Relaxed structures: FePTe

One point defect at a time was put into FePTe: Te-on-Fe antisite; Te vacancy. The perfect cell has 36 atoms. Its lattice was held, and the atoms relaxed.

A neutral Te-on-Fe antisite in FePTe (P21/c), 36-atom cell, relaxed in r2SCAN:
36
Lattice="6.048 5.938 -0.0147 2.3752 -5.938 -5.5454 -3.6728 5.938 -5.5307" pbc="T T T"
Te 3.483 5.168 -10.323
Fe 2.476 2.848 -9.949
Fe -0.205 -0.124 -9.427
Te -1.246 2.171 -9.372
P 1.766 0.853 -9.191
Te 2.274 3.695 -7.552
P -0.658 5.421 -7.511
Te 2.325 -2.226 -7.446
P 5.369 5.042 -7.424
Fe 1.29 0.1 -7.151
Fe 1.32 6.045 -7.196
Fe 4.646 3.056 -6.71
Te -1.386 3.204 -6.723
P 6.606 2.098 -6.473
Te 3.649 0.745 -6.358
P 0.575 8.022 -6.437
P 0.791 2.057 -6.288
Te 3.595 6.495 -6.309
Te 1.083 -0.74 -4.764
P 4.188 -2.092 -4.679
P 4.15 3.823 -4.676
Te 1.098 5.169 -4.72
Fe 6.115 2.857 -4.478
P -1.803 3.84 -4.335
Fe 0.218 2.846 -4.204
Fe 3.481 -0.081 -3.994
Fe 3.451 5.821 -3.918
P 5.459 0.852 -3.721
P -0.602 0.872 -3.638
Te 2.449 8.133 -3.571
Te 2.518 2.228 -3.526
Te 5.678 3.742 -2.146
P 2.951 5.071 -1.88
Fe 4.899 6.044 -1.657
Fe 2.292 3.068 -1.116
Te 1.213 0.759 -0.772

A neutral Te-on-Fe antisite in FePTe (P21/c), 36-atom cell, relaxed in PBEsol:
36
Lattice="5.9867 5.8761 -0.0412 2.3755 -5.8761 -5.5003 -3.6112 5.8761 -5.4591" pbc="T T T"
Te 3.502 5.107 -10.249
Fe 2.497 2.819 -9.871
Fe -0.176 -0.107 -9.315
Te -1.201 2.157 -9.231
P 1.783 0.868 -9.113
Te 2.286 3.67 -7.507
Te 2.349 -2.194 -7.395
P 5.343 4.967 -7.374
P -0.649 5.361 -7.442
Fe 1.317 0.092 -7.098
Fe 1.331 5.979 -7.147
Fe 4.62 3.021 -6.663
Te -1.326 3.165 -6.565
P 6.565 2.056 -6.444
P 0.602 7.917 -6.377
Te 3.64 0.745 -6.307
Te 3.583 6.428 -6.256
P 0.866 1.992 -6.213
P 4.168 -2.047 -4.655
Te 1.105 -0.747 -4.735
P 4.124 3.802 -4.657
Te 1.105 5.112 -4.703
Fe 6.079 2.83 -4.47
Fe 0.222 2.821 -4.207
P -1.787 3.822 -4.208
Fe 3.468 -0.075 -3.97
Fe 3.425 5.755 -3.889
P 5.425 0.864 -3.714
P -0.584 0.871 -3.611
Te 2.501 2.199 -3.496
Te 2.418 8.024 -3.535
Te 5.66 3.711 -2.167
P 2.931 4.993 -1.877
Fe 4.863 5.983 -1.672
Fe 2.275 3.036 -1.118
Te 1.19 0.77 -0.759

A neutral Te vacancy in FePTe (P21/c), 36-atom cell, spin-polarized, relaxed in r2SCAN:
35
Lattice="6.048 5.938 -0.0147 2.3752 -5.938 -5.5454 -3.6728 5.938 -5.5307" pbc="T T T"
Te 3.456 5.21 -10.308
Fe 2.466 2.879 -9.942
Fe -0.227 -0.106 -9.412
P 1.757 0.891 -9.207
Te -1.245 2.205 -9.016
Te 2.312 -2.246 -7.544
Te 2.319 3.768 -7.545
P 5.535 4.914 -7.519
P -0.718 5.073 -7.428
Fe 1.281 0.104 -7.179
Fe 1.203 6.024 -7.174
Fe 4.668 3.123 -6.716
Fe -1.344 3.151 -6.65
P 0.61 2.13 -6.433
P 6.639 2.092 -6.439
P 0.577 8.031 -6.418
Te 3.657 0.742 -6.326
Te 1.082 -0.735 -4.767
Te 1.121 5.224 -4.776
P 4.189 3.864 -4.655
P 4.151 -2.114 -4.635
P -1.867 3.859 -4.64
Fe 0.094 2.891 -4.43
Fe 6.146 2.874 -4.427
Fe 3.423 -0.109 -3.936
Fe 3.423 5.795 -3.855
P -0.67 0.843 -3.741
P 5.439 0.86 -3.636
Te 2.462 2.227 -3.564
Te 2.467 8.142 -3.639
Te 5.979 3.685 -1.982
P 2.985 5.057 -1.853
Fe 4.956 6.042 -1.63
Fe 2.276 3.065 -1.119
Te 1.257 0.742 -0.776

A neutral Te vacancy in FePTe (P21/c), 36-atom cell, spin-polarized, relaxed in PBEsol (doubtful):
35
Lattice="5.9867 5.8761 -0.0412 2.3755 -5.8761 -5.5003 -3.6112 5.8761 -5.4591" pbc="T T T"
Te 3.47 5.145 -10.235
Fe 2.488 2.849 -9.857
Fe -0.195 -0.1 -9.318
P 1.777 0.897 -9.119
Te -1.199 2.178 -8.912
Te 2.324 -2.21 -7.484
Te 2.33 3.731 -7.483
P 5.495 4.851 -7.464
P -0.651 5.005 -7.332
Fe 1.307 0.102 -7.108
Fe 1.249 5.963 -7.094
Fe 4.64 3.079 -6.66
Fe -1.303 3.113 -6.575
P 0.631 2.087 -6.369
P 6.599 2.052 -6.409
P 0.592 7.917 -6.352
Te 3.648 0.744 -6.268
Te 1.102 -0.734 -4.726
Te 1.128 5.161 -4.734
P 4.129 -2.072 -4.605
P -1.832 3.838 -4.587
P 4.161 3.846 -4.628
Fe 6.106 2.845 -4.413
Fe 0.115 2.859 -4.382
Fe 3.422 -0.097 -3.888
Fe 3.39 5.746 -3.851
P -0.651 0.859 -3.703
P 5.411 0.876 -3.616
Te 2.446 8.045 -3.605
Te 2.445 2.196 -3.531
Te 5.938 3.651 -1.996
P 2.959 4.982 -1.884
Fe 4.918 5.975 -1.663
Fe 2.252 3.031 -1.118
Te 1.238 0.744 -0.77
